Relaxed structures: Im-3m Li(110) on P42/nmc Nb4O5(100)

4 cells of Li(110) on 1 of Nb4O5(100), with [1-10] along [001]; the film is strained by −2.3% and −4.4% in the plane and +2.4% along its normal. The learned potential PET-MAD placed the film on the substrate, for up to three pairs of terminations. DFT then relaxed up to 6 Å on each side of the interface, with the rest of the substrate held and the rest of the film rigid, and the same atoms of each slab alone.

The interface (20 Li, 16 Nb and 20 O atoms), relaxed in r2SCAN+rVV10:
56
Lattice="4.8001 0 0 0 6.6448 0 0 0 38.4" pbc="T T F"
O 2.177 1.612 7.126
O 2.191 5.024 7.14
Nb 3.131 0.002 7.421
Nb 1.038 1.439 8.72
O 0.215 3.322 8.72
Nb 1.039 5.188 8.722
Nb 3.4 0.005 10.08
O 2.393 1.901 10.138
O 2.397 4.748 10.139
O 4.785 1.419 10.665
Nb 3.862 3.323 10.679
O 4.784 5.228 10.665
O 2.395 6.644 12.047
Nb 1.419 1.958 12.051
Nb 1.419 4.686 12.05
Nb 3.816 3.322 13.401
O 0 1.418 13.46
O 0 5.227 13.46
O 2.4 1.905 13.948
O 2.4 4.74 13.948
Nb 3.385 0 14.007
Nb 0.972 1.355 15.376
O 0.009 3.315 15.375
Nb 0.981 5.285 15.352
Nb 3.372 0.008 16.65
O 2.42 1.883 16.782
O 2.413 4.786 16.782
O 4.785 5.223 17.236
O 0.01 1.371 17.306
Nb 3.826 3.312 17.364
Nb 1.341 4.771 18.64
Nb 1.501 2.078 18.691
O 2.201 6.621 18.962
Li 3.915 0.267 19.563
Nb 3.984 3.329 19.971
O 4.771 5.276 20.162
O 0.265 1.659 20.264
Li 1.298 0.032 20.724
Li 1.454 2.675 21.505
Li 4.061 5.389 21.857
Li 3.924 2.857 23.628
Li 1.624 4.609 23.877
Li 1.595 1.154 24.08
Li 3.99 6.279 24.371
Li 4.035 1.255 26.562
Li 1.635 2.916 26.562
Li 4.035 4.577 26.562
Li 1.635 6.238 26.562
Li 1.632 1.259 29.017
Li 4.032 2.92 29.017
Li 1.632 4.581 29.017
Li 4.032 6.243 29.017
Li 4.025 1.261 31.418
Li 1.625 2.922 31.418
Li 4.025 4.584 31.418
Li 1.625 6.245 31.418

The slab of P42/nmc Nb4O5(100) alone (16 Nb and 20 O atoms), relaxed in r2SCAN+rVV10:
36
Lattice="4.8001 0 0 0 6.6448 0 0 0 26.88" pbc="T T F"
O 2.177 1.612 6.864
O 2.191 5.024 6.878
Nb 3.131 0.002 7.159
Nb 1.038 1.439 8.459
O 0.215 3.322 8.458
Nb 1.039 5.188 8.46
Nb 3.4 0.005 9.819
O 2.393 1.901 9.877
O 2.397 4.748 9.878
O 4.785 1.419 10.404
Nb 3.862 3.323 10.417
O 4.784 5.228 10.403
Nb 1.419 1.958 11.789
Nb 1.419 4.686 11.789
O 2.395 6.644 11.786
Nb 3.816 3.322 13.139
O 0 1.418 13.199
O 0 5.227 13.199
Nb 3.385 0 13.746
O 2.4 1.905 13.686
O 2.4 4.74 13.686
Nb 0.98 1.367 15.101
O 0.007 3.322 15.119
Nb 0.98 5.277 15.101
Nb 3.348 0 16.467
O 2.404 1.893 16.491
O 2.404 4.752 16.491
O 4.795 1.421 17.003
O 4.795 5.224 17.003
Nb 3.787 3.322 17.119
O 2.189 0 18.406
Nb 1.346 1.86 18.435
Nb 1.346 4.785 18.436
Nb 4.083 3.322 19.753
O 0.155 1.621 19.94
O 0.154 5.023 19.941

The strained slab of Im-3m Li(110) alone (20 Li atoms), relaxed in r2SCAN+rVV10:
20
Lattice="4.8001 0 0 0 6.6448 0 0 0 23.04" pbc="T T F"
Li 3.883 1.227 6.643
Li 3.888 4.547 6.642
Li 1.482 2.882 6.724
Li 1.482 6.205 6.717
Li 1.635 1.221 9.11
Li 4.036 2.888 9.068
Li 1.638 4.542 9.108
Li 4.037 6.214 9.064
Li 4.031 1.216 11.541
Li 1.631 2.877 11.541
Li 4.031 4.538 11.541
Li 1.631 6.199 11.541
Li 1.629 1.22 13.996
Li 4.029 2.881 13.996
Li 1.629 4.543 13.996
Li 4.029 6.204 13.996
Li 4.022 1.222 16.398
Li 1.622 2.884 16.398
Li 4.022 4.545 16.398
Li 1.622 6.206 16.398

The interface (20 Li, 16 Nb and 20 O atoms), relaxed in r2SCAN+rVV10:
56
Lattice="4.8001 0 0 0 6.6448 0 0 0 38.4" pbc="T T F"
O 1.48 6.622 7.293
Nb 1.548 4.892 8.248
Nb 1.55 1.698 8.253
Nb 3.911 3.324 9.341
O 0.017 1.414 9.49
O 0.021 5.229 9.492
Nb 3.358 0 10.133
O 2.476 1.943 10.07
O 2.473 4.702 10.066
O 4.688 3.321 11.317
Nb 0.989 1.362 11.429
Nb 0.989 5.282 11.431
Nb 3.377 0.002 12.767
O 2.398 1.902 12.832
O 2.4 4.745 12.834
O 0 1.418 13.307
O 0 5.227 13.307
Nb 3.816 3.322 13.366
O 2.4 0 14.724
Nb 1.415 1.964 14.724
Nb 1.415 4.681 14.724
Nb 3.8 3.323 16.048
O 4.795 1.42 16.144
O 4.795 5.226 16.144
O 2.39 1.882 16.607
O 2.39 4.764 16.608
Nb 3.384 0.001 16.685
O 0.341 3.323 18.008
Nb 1.007 1.314 18.058
Nb 1.006 5.332 18.059
Nb 3.372 0.002 19.282
Nb 3.698 3.325 19.297
O 2.35 1.915 19.559
O 2.35 4.734 19.56
O 4.737 1.478 19.928
O 4.738 5.17 19.929
Li 0.925 0.003 20.834
Li 1.28 3.325 20.787
Li 3.69 1.703 21.541
Li 3.69 4.949 21.54
Li 1.154 1.663 23.761
Li 1.155 5.019 23.759
Li 3.511 0.014 23.945
Li 3.539 3.338 23.942
Li 1.109 0.018 26.38
Li 3.509 1.679 26.38
Li 1.109 3.34 26.38
Li 3.509 5.001 26.38
Li 3.507 0.022 28.834
Li 1.107 1.683 28.834
Li 3.507 3.344 28.834
Li 1.107 5.005 28.834
Li 1.1 0.024 31.236
Li 3.5 1.685 31.236
Li 1.1 3.346 31.236
Li 3.5 5.008 31.236

The slab of P42/nmc Nb4O5(100) alone (16 Nb and 20 O atoms), relaxed in r2SCAN+rVV10:
36
Lattice="4.8001 0 0 0 6.6448 0 0 0 25.92" pbc="T T F"
O 1.48 6.622 6.646
Nb 1.55 1.698 7.607
Nb 1.548 4.892 7.602
Nb 3.911 3.324 8.694
O 0.017 1.414 8.844
O 0.021 5.229 8.846
O 2.476 1.943 9.424
O 2.473 4.702 9.42
Nb 3.358 0 9.486
O 4.688 3.321 10.671
Nb 0.989 1.362 10.783
Nb 0.989 5.282 10.785
Nb 3.377 0.002 12.121
O 2.398 1.902 12.186
O 2.4 4.745 12.188
O 0 1.418 12.661
Nb 3.816 3.322 12.72
O 0 5.227 12.661
O 2.4 0 14.078
Nb 1.415 1.964 14.078
Nb 1.415 4.681 14.078
Nb 3.79 3.322 15.368
O 0.015 1.426 15.514
O 0.015 5.218 15.515
O 2.409 1.884 15.976
O 2.409 4.76 15.976
Nb 3.416 0 16.074
O 4.739 3.322 17.342
Nb 1.037 1.325 17.458
Nb 1.037 5.319 17.458
Nb 3.444 0 18.714
O 2.47 1.953 18.73
O 2.47 4.693 18.73
Nb 3.9 3.322 18.998
O 4.776 1.584 19.362
O 4.776 5.06 19.362

The interface (20 Li, 16 Nb and 20 O atoms), relaxed in r2SCAN+rVV10:
56
Lattice="4.8001 0 0 0 6.6448 0 0 0 38.4" pbc="T T F"
O 4.723 1.556 7.497
O 4.726 5.09 7.492
Nb 3.835 3.324 7.823
O 2.402 1.931 7.965
O 2.403 4.71 7.97
Nb 3.421 0 8.095
Nb 1.032 1.339 9.314
Nb 1.031 5.304 9.314
O 0.034 3.32 9.44
Nb 3.414 0.003 10.708
O 2.407 1.884 10.791
O 2.407 4.763 10.793
O 0.011 5.211 11.25
O 0.012 1.435 11.251
Nb 3.792 3.323 11.387
O 2.4 0 12.686
Nb 1.415 1.964 12.686
Nb 1.415 4.681 12.686
Nb 3.816 3.322 14.044
O 0 1.418 14.103
O 0 5.227 14.103
O 2.404 1.903 14.596
O 2.404 4.742 14.593
Nb 3.381 0 14.659
Nb 0.978 1.349 15.988
Nb 0.978 5.291 15.987
O 4.73 3.322 16.068
Nb 3.405 6.643 17.285
O 2.431 1.885 17.419
O 2.427 4.749 17.411
O 0.037 1.419 17.872
O 0.032 5.225 17.873
Nb 3.85 3.321 18.056
Nb 1.468 1.928 19.268
Nb 1.468 4.7 19.253
O 1.642 6.629 20.05
Li 3.527 6.495 20.485
Li 3.845 3.222 20.861
Li 1.262 0.111 21.849
Li 1.423 3.442 22.037
Li 3.754 0.713 23.794
Li 3.777 4.043 23.97
Li 1.36 2.171 24.491
Li 1.369 5.562 24.451
Li 1.642 0.573 26.791
Li 4.043 2.234 26.791
Li 1.642 3.896 26.791
Li 4.043 5.557 26.791
Li 4.04 0.577 29.246
Li 1.64 2.239 29.246
Li 4.04 3.9 29.246
Li 1.64 5.561 29.246
Li 1.633 0.58 31.648
Li 4.033 2.241 31.648
Li 1.633 3.902 31.648
Li 4.033 5.563 31.648

The slab of P42/nmc Nb4O5(100) alone (16 Nb and 20 O atoms), relaxed in r2SCAN+rVV10:
36
Lattice="4.8001 0 0 0 6.6448 0 0 0 25.6" pbc="T T F"
O 4.723 1.556 6.57
O 4.726 5.09 6.564
Nb 3.835 3.324 6.895
O 2.402 1.931 7.038
O 2.403 4.71 7.042
Nb 3.421 0 7.168
Nb 1.032 1.339 8.386
Nb 1.031 5.304 8.386
O 0.034 3.32 8.512
Nb 3.414 0.003 9.781
O 2.407 1.884 9.863
O 2.407 4.763 9.865
O 0.012 1.435 10.323
O 0.011 5.211 10.322
Nb 3.792 3.323 10.46
O 2.4 0 11.758
Nb 1.415 1.964 11.758
Nb 1.415 4.681 11.758
Nb 3.816 3.322 13.116
O 0 1.418 13.175
O 0 5.227 13.175
Nb 3.368 0 13.705
O 2.406 1.898 13.66
O 2.407 4.747 13.659
Nb 0.999 1.363 15.06
Nb 0.998 5.281 15.056
O 4.764 3.322 15.163
O 2.481 1.931 16.408
O 2.478 4.711 16.405
Nb 3.402 6.642 16.401
O 0.049 1.442 16.998
O 0.058 5.204 16.988
Nb 3.848 3.326 17.154
Nb 1.619 1.553 18.225
Nb 1.621 5.074 18.232
O 1.534 6.639 19.375
